Relaxed crystal structures

Ga2O3 (R-3m), relaxed in r2SCAN+rVV10:
{"group": "R-3m", "cell": {"a": 2.98, "c": 20.624}, "sites": [["Ga", "6c", 0, 0, 0.4008], ["O", "3a", 0, 0, 0], ["O", "6c", 0, 0, 0.2307]]}

Ga2O3 (P-3), no spin, relaxed in r2SCAN+rVV10:
{"group": "P-3", "cell": {"a": 5.131, "c": 14.226}, "sites": [["Ga", "2d", "1/3", "2/3", 0.0292], ["Ga", "2c", 0, 0, 0.1455], ["Ga", "2d", "2/3", "1/3", 0.1633], ["Ga", "6g", 0.3288, 0.3191, 0.3383], ["O", "6g", 0.3564, 0.3319, 0.0779], ["O", "6g", 0.3255, 0.0562, 0.2387], ["O", "2c", 0, 0, 0.3974], ["O", "2d", "1/3", "2/3", 0.3735], ["O", "2d", "2/3", "1/3", 0.394]]}

In2O3 (R-3m), relaxed in r2SCAN+rVV10:
{"group": "R-3m", "cell": {"a": 3.323, "c": 20.767}, "sites": [["In", "6c", 0, 0, 0.4035], ["O", "3a", 0, 0, 0], ["O", "6c", 0, 0, 0.2259]]}

In2O3 (P-3), relaxed in r2SCAN+rVV10:
{"group": "P-3", "cell": {"a": 5.663, "c": 15.07}, "sites": [["In", "2d", "1/3", "2/3", 0.0304], ["In", "2c", 0, 0, 0.1445], ["In", "2d", "2/3", "1/3", 0.1677], ["In", "6g", 0.3256, 0.3249, 0.3417], ["O", "6g", 0.361, 0.3268, 0.0774], ["O", "6g", 0.3194, 0.0374, 0.2426], ["O", "2c", 0, 0, 0.4028], ["O", "2d", "1/3", "2/3", 0.3867], ["O", "2d", "2/3", "1/3", 0.3949]]}

Ga2O3 (P-3m1), relaxed in r2SCAN+rVV10:
{"group": "P-3m1", "cell": {"a": 3.041, "c": 13.849}, "sites": [["Ga", "2d", "2/3", "1/3", 0.133], ["Ga", "2c", 0, 0, 0.3545], ["O", "2d", "1/3", "2/3", 0.0854], ["O", "2d", "2/3", "1/3", 0.2613], ["O", "2d", "1/3", "2/3", 0.405]]}

Ga2O3 (C2/m), relaxed in r2SCAN+rVV10:
{"group": "C2/m", "cell": {"a": 14.859, "b": 3.043, "c": 27.904, "beta": 87.05}, "sites": [["Ga", "4i", 0.1153, 0, 0.0196], ["Ga", "4i", 0.7667, 0, 0.0829], ["Ga", "4i", 0.4492, 0, 0.0838], ["Ga", "4i", 0.1007, 0, 0.1466], ["Ga", "4i", 0.3326, 0, 0.1868], ["Ga", "4i", 0.9803, 0, 0.2522], ["Ga", "4i", 0.6643, 0, 0.2476], ["Ga", "4i", 0.3179, 0, 0.3207], ["Ga", "4i", 0.1012, 0, 0.339], ["Ga", "4i", 0.2292, 0, 0.443], ["Ga", "4i", 0.8922, 0, 0.4224], ["Ga", "4i", 0.5539, 0, 0.4244], ["O", "4i", 0.2253, 0, 0.0466], ["O", "4i", 0.8876, 0, 0.0471], ["O", "4i", 0.5547, 0, 0.0397], ["O", "4i", 0.9905, 0, 0.12], ["O", "4i", 0.3284, 0, 0.1199], ["O", "4i", 0.6613, 0, 0.1266], ["O", "4i", 0.4411, 0, 0.2148], ["O", "4i", 0.1048, 0, 0.2129], ["O", "4i", 0.7715, 0, 0.2066], ["O", "4i", 0.205, 0, 0.2883], ["O", "4i", 0.5494, 0, 0.2865], ["O", "4i", 0.8744, 0, 0.2958], ["O", "4i", 0.6486, 0, 0.3689], ["O", "4i", 0.3178, 0, 0.3857], ["O", "4i", -0.0019, 0, 0.3791], ["O", "4i", 0.4389, 0, 0.4529], ["O", "4i", 0.7823, 0, 0.4625], ["O", "4i", 0.1094, 0, 0.4509]]}

Ga2O3 (P-3m1), relaxed in r2SCAN+rVV10:
{"group": "P-3m1", "cell": {"a": 3.023, "c": 20.488}, "sites": [["Ga", "2d", "1/3", "2/3", 0.0677], ["Ga", "2d", "2/3", "1/3", 0.2513], ["Ga", "2c", 0, 0, 0.4012], ["O", "1a", 0, 0, 0], ["O", "2d", "2/3", "1/3", 0.1015], ["O", "2d", "1/3", "2/3", 0.2185], ["O", "2d", "2/3", "1/3", 0.338], ["O", "2d", "1/3", "2/3", 0.4358]]}

Ga2S3 (P-3m1), relaxed in r2SCAN+rVV10:
{"group": "P-3m1", "cell": {"a": 3.596, "c": 18.106}, "sites": [["Ga", "2d", "2/3", "1/3", 0.1458], ["Ga", "2c", 0, 0, 0.3518], ["S", "2d", "1/3", "2/3", 0.0885], ["S", "2d", "2/3", "1/3", 0.2666], ["S", "2d", "1/3", "2/3", 0.414]]}

Al2O3 (R-3m), relaxed in r2SCAN+rVV10:
{"group": "R-3m", "cell": {"a": 2.929, "c": 81.323}, "sites": [["Al", "6c", 0, 0, 0.3563], ["Al", "6c", 0, 0, 0.0594], ["Al", "6c", 0, 0, 0.772], ["Al", "6c", 0, 0, 0.4751], ["O", "6c", 0, 0, 0.6824], ["O", "6c", 0, 0, 0.3772], ["O", "6c", 0, 0, 0.7342], ["O", "6c", 0, 0, 0.0983], ["O", "6c", 0, 0, 0.7929], ["O", "6c", 0, 0, 0.1499]]}

Al2O3 (P-3m1), no spin, relaxed in r2SCAN+rVV10:
{"group": "P-3m1", "cell": {"a": 2.926, "c": 13.766}, "sites": [["Al", "2d", "2/3", "1/3", 0.1353], ["Al", "2c", 0, 0, 0.3513], ["O", "2d", "1/3", "2/3", 0.0917], ["O", "2d", "2/3", "1/3", 0.2581], ["O", "2d", "1/3", "2/3", 0.3983]]}

In2O3 (P-3m1), no spin, relaxed in r2SCAN+rVV10:
{"group": "P-3m1", "cell": {"a": 3.438, "c": 13.549}, "sites": [["In", "2d", "2/3", "1/3", 0.114], ["In", "2c", 0, 0, 0.3577], ["O", "2d", "1/3", "2/3", 0.0678], ["O", "2d", "2/3", "1/3", 0.2613], ["O", "2d", "1/3", "2/3", 0.4108]]}

Ga2O3 (R-3m), relaxed in r2SCAN+rVV10:
{"group": "R-3m", "cell": {"a": 3.041, "c": 41.559}, "sites": [["Ga", "6c", 0, 0, 0.711], ["Ga", "6c", 0, 0, 0.4515], ["O", "6c", 0, 0, 0.3618], ["O", "6c", 0, 0, 0.7538], ["O", "6c", 0, 0, 0.135]]}

Ga2O3 (R-3m), no spin, relaxed in r2SCAN+rVV10:
{"group": "R-3m", "cell": {"a": 3.027, "c": 60.611}, "sites": [["Ga", "6c", 0, 0, 0.6895], ["Ga", "6c", 0, 0, 0.4181], ["Ga", "6c", 0, 0, 0.1354], ["O", "3a", 0, 0, 0], ["O", "6c", 0, 0, 0.3676], ["O", "6c", 0, 0, 0.7404], ["O", "6c", 0, 0, 0.4474], ["O", "6c", 0, 0, 0.8136]]}
